Relaxed structures: R-3m Ba3V2O8(01-12) on Pm-3m SrTiO3(110)

1 cell of Ba3V2O8(01-12) on 2 of SrTiO3(110), with [2-1-10] along [1-10]; the film is strained by −0.4% and −4.0% in the plane and +1.9% along its normal. The learned potential PET-MAD placed the film on the substrate, for up to three pairs of terminations. DFT then relaxed up to 6 Å on each side of the interface, with the rest of the substrate held and the rest of the film rigid, and the same atoms of each slab alone.

The interface (12 Ba, 74 O, 14 Sr, 14 Ti and 8 V atoms), relaxed in r2SCAN+rVV10:
122
Lattice="0 5.5182 0 -7.804 0 0 0 0 51.2" pbc="T T F"
O -5.85 4.438 6.62
O -1.948 4.438 6.62
O -7.802 2.602 7.526
O -3.9 2.602 7.526
Ti -5.852 3.034 7.649
Ti -1.95 3.034 7.649
Sr -7.802 0.075 7.702
Sr -3.901 0.075 7.702
O -5.852 1.203 8.939
O -1.95 1.203 8.939
O -5.854 3.964 9.199
O -1.952 3.964 9.199
Ti -5.851 0.065 10.426
Ti -1.949 0.065 10.426
O -3.902 5.502 10.434
O 0 5.502 10.434
Sr -7.803 2.793 10.472
Sr -3.901 2.793 10.472
O -5.853 1.38 11.819
O -1.951 1.38 11.819
O -5.853 4.139 11.819
O -1.951 4.139 11.819
Sr -3.902 0 13.198
Sr 0 0 13.198
Ti -5.853 2.759 13.198
O -3.902 2.759 13.198
Ti -1.951 2.759 13.198
O 0 2.759 13.198
O -5.853 1.38 14.578
O -1.951 1.38 14.578
O -5.853 4.139 14.578
O -1.951 4.139 14.578
Ti -5.853 0 15.957
O -3.902 0 15.957
Ti -1.951 0 15.957
O 0 0 15.957
Sr -3.902 2.759 15.957
Sr 0 2.759 15.957
O -5.853 1.38 17.337
O -1.951 1.38 17.337
O -5.853 4.139 17.337
O -1.951 4.139 17.337
Sr -3.902 0 18.716
Sr 0 0 18.716
Ti -5.853 2.759 18.716
O -3.902 2.759 18.716
Ti -1.951 2.759 18.716
O 0 2.759 18.716
O -5.872 4.194 20.016
O -1.941 1.382 20.139
O -1.932 4.136 20.052
O -5.854 1.44 20.187
Sr -3.861 2.749 21.439
Sr -0.038 2.778 21.418
O -3.901 5.471 21.41
Ti -5.851 0.044 21.48
Ti -1.996 0 21.494
O -7.795 5.497 21.509
O -5.819 3.918 22.628
O -1.94 3.927 22.729
O -1.998 1.167 22.963
O -5.811 1.107 23.065
Sr -0.088 0.066 24.113
Ti -5.841 2.933 24.107
O -7.738 2.639 24.209
O -3.914 2.59 24.266
Ti -2.012 2.83 24.259
Sr -3.891 0.057 24.528
O -5.875 4.23 25.366
O -1.995 4.209 25.372
O -1.561 1.39 25.893
Ba -0.093 3.533 26.937
O -3.954 0.802 27.128
V -2.313 0.994 27.444
O -1.793 5.14 28.314
O -2.037 2.293 28.522
Ba -4.216 3.872 28.483
O -6.583 5.128 28.536
O -6.418 2.427 28.696
V -6.312 0.948 29.524
O -4.8 0.769 30.271
Ba -0.305 3.743 30.484
O -7.571 0.959 30.697
O -3.067 3.752 31.015
Ba -2.466 1.001 31.245
O -5.828 3.678 31.72
V -4.237 3.733 32.301
O -0.839 2.404 32.976
O -0.877 5.134 33.013
Ba -6.345 0.99 33.144
O -4.004 2.354 33.281
O -4.057 5.082 33.319
V -0.652 3.753 33.992
O -6.901 3.703 34.678
Ba -2.414 0.981 35.04
O -1.832 3.779 35.242
O -5.162 0.954 35.644
Ba -4.579 3.745 35.85
O -0.094 1.01 36.218
V -6.34 0.974 36.897
O -2.98 2.375 37.608
O -2.942 5.163 37.571
Ba -0.644 3.749 37.739
O -6.16 2.323 37.914
O -6.106 5.114 37.876
V -2.754 0.994 38.588
O -1.195 1 39.245
Ba -4.54 3.741 39.665
O -3.945 0.973 39.835
O -7.288 3.755 40.262
Ba -6.691 0.984 40.431
O -2.211 3.75 40.811
V -0.662 3.746 41.52
Ba -2.775 0.988 42.225
O -5.12 2.333 42.294
O -5.111 5.153 42.306
O -0.435 2.318 42.417
O -0.438 5.167 42.428
V -4.82 3.739 43.268
O -3.209 3.725 43.712
Ba -6.69 0.98 44.036
O -5.919 3.743 44.572

The strained slab of R-3m Ba3V2O8(01-12) alone (12 Ba, 32 O and 8 V atoms), relaxed in r2SCAN+rVV10:
52
Lattice="0 5.5182 0 -7.804 0 0 0 0 32" pbc="T T F"
O -1.049 0.834 6.88
Ba -0.309 3.706 7.383
O -3.745 0.617 7.676
V -2.168 0.898 8.16
O -6.542 2.432 9.023
O -1.981 2.42 8.988
O -6.6 5.1 9.015
Ba -4.23 3.859 9.233
O -1.806 5.144 9.271
V -6.348 0.995 9.922
O -4.794 0.926 10.623
Ba -0.293 3.746 11.016
O -7.524 1.01 11.182
O -3.036 3.753 11.618
Ba -2.453 0.992 11.773
O -5.791 3.722 12.197
V -4.234 3.738 12.86
O -0.835 2.409 13.534
O -0.873 5.138 13.571
Ba -6.342 0.994 13.702
O -4 2.359 13.839
O -4.054 5.087 13.877
V -0.648 3.758 14.55
O -6.898 3.707 15.236
Ba -2.411 0.986 15.599
O -1.828 3.784 15.8
O -5.158 0.958 16.202
Ba -4.575 3.75 16.408
O -0.09 1.014 16.776
V -6.337 0.979 17.455
O -2.938 5.168 18.13
O -2.976 2.379 18.166
Ba -0.641 3.753 18.298
O -6.103 5.118 18.435
O -6.157 2.328 18.473
V -2.751 0.999 19.146
O -1.192 1.005 19.804
Ba -4.537 3.745 20.224
O -3.941 0.978 20.393
O -7.284 3.759 20.821
Ba -6.688 0.989 20.99
O -2.207 3.755 21.369
V -0.659 3.75 22.078
Ba -2.772 0.992 22.783
O -5.117 2.338 22.852
O -5.107 5.157 22.864
O -0.432 2.323 22.975
O -0.434 5.171 22.986
V -4.817 3.743 23.826
O -3.206 3.73 24.27
Ba -6.686 0.985 24.594
O -5.915 3.748 25.13
